Relaxed structures: CaSnO3/AgNbO3 on NdScO3(001)

Each layer is strained to the substrate's lattice, and an alloy is one ordered cell. In a superlattice, the layers' middles were held while the interfaces relaxed.

A superlattice of the two layers (Ag11Ca13Nb11O72Sn13), relaxed in r2SCAN:
120
Lattice="5.683 0 0 0 5.683 0 0 0 46.7371" pbc="T T T"
Sn 2.846 2.813 0.015
Nb 5.651 5.651 0.04
O 4.036 1.045 0.234
O 4.579 3.943 0.228
Ag 0.009 2.72 1.938
O 0.404 5.68 1.944
O 2.412 2.835 1.982
Ag 2.817 5.544 1.95
O 4.404 1.526 3.616
O 4.142 4.371 3.62
Nb 2.868 2.567 3.868
Nb 5.662 5.418 3.897
O 1.609 1.218 4.168
O 1.24 4.074 4.162
O 5.308 0.039 5.818
Ag 0.021 2.727 5.85
O 3.21 2.879 5.817
Ag 2.815 5.567 5.854
O 1.421 1.42 7.5
O 1.421 4.262 7.5
Nb 0 0 7.756
Nb 2.841 2.841 7.756
O 4.262 1.421 8.013
O 4.262 4.263 8.013
O 0.382 0 9.695
Ag 2.867 0 9.695
O 2.459 2.841 9.695
Ag 5.658 2.842 9.695
O 4.262 1.421 11.378
O 4.262 4.263 11.378
Nb 0 0 11.635
Nb 2.841 2.841 11.635
O 1.421 1.42 11.891
O 1.421 4.262 11.891
Ag 2.816 0 13.574
O 5.301 0 13.574
Ag 0.025 2.841 13.574
O 3.224 2.842 13.574
O 1.541 1.286 15.229
O 1.296 4.126 15.243
Nb 0.02 0.223 15.508
Nb 2.82 3.063 15.503
O 4.43 1.568 15.775
O 4.089 4.407 15.772
Ag 2.824 0.11 17.39
O 2.456 2.735 17.44
Ag 0.035 2.93 17.409
O 0.374 5.605 17.439
O 4.421 4.05 19.049
O 4.102 1.171 19.151
Nb 5.661 0.155 19.384
Nb 2.889 3.031 19.362
O 1.284 1.469 19.685
O 1.686 4.425 19.687
O 3.286 2.679 21.24
O 5.21 5.471 21.254
Ca 2.828 0.304 21.356
Ag 0.034 2.965 21.393
O 1.235 1.62 22.851
O 1.819 4.599 22.935
Sn 2.858 2.851 23.27
Sn 0.049 5.633 23.262
O 4.034 1.157 23.589
O 4.522 4.029 23.743
O 0.591 0.213 25.228
Ca 5.629 2.551 25.227
O 2.263 3.035 25.227
Ca 2.919 5.416 25.183
O 4.002 1.152 26.745
O 4.553 3.978 26.782
Sn 2.85 2.835 27.185
Sn 0.006 5.673 27.184
O 1.158 1.672 27.605
O 1.698 4.514 27.607
Ca 2.778 0.267 29.14
O 3.434 2.611 29.145
Ca 0.066 3.109 29.133
O 5.095 5.462 29.143
O 1.147 1.686 30.685
O 1.695 4.527 30.685
Sn 0 0 31.102
Sn 2.841 2.841 31.102
O 3.988 1.156 31.519
O 4.536 3.997 31.519
O 0.591 0.222 33.056
Ca 5.621 2.569 33.056
O 2.251 3.064 33.056
Ca 2.904 5.411 33.056
O 3.988 1.156 34.594
O 4.536 3.997 34.594
Sn 0 0 35.011
Sn 2.841 2.841 35.011
O 1.147 1.686 35.428
O 1.695 4.527 35.428
Ca 2.779 0.272 36.965
O 3.432 2.619 36.965
Ca 0.062 3.114 36.965
O 5.092 5.461 36.965
O 1.145 1.679 38.507
O 1.695 4.52 38.508
Sn 2.841 2.832 38.922
Sn 5.682 5.675 38.921
O 3.989 1.148 39.345
O 4.533 3.99 39.349
O 0.589 0.202 40.878
Ca 5.617 2.551 40.884
O 2.252 3.042 40.881
Ca 2.904 5.39 40.881
O 3.985 1.12 42.432
O 4.539 3.963 42.446
Sn 2.832 2.805 42.836
Sn 0.006 5.651 42.831
O 1.137 1.661 43.253
O 1.7 4.502 43.25
Ca 2.788 0.203 44.821
O 3.4 2.586 44.794
Ca 0.048 3.062 44.823
O 5.162 5.47 44.81
O 1.203 1.472 46.326
O 1.573 4.386 46.303
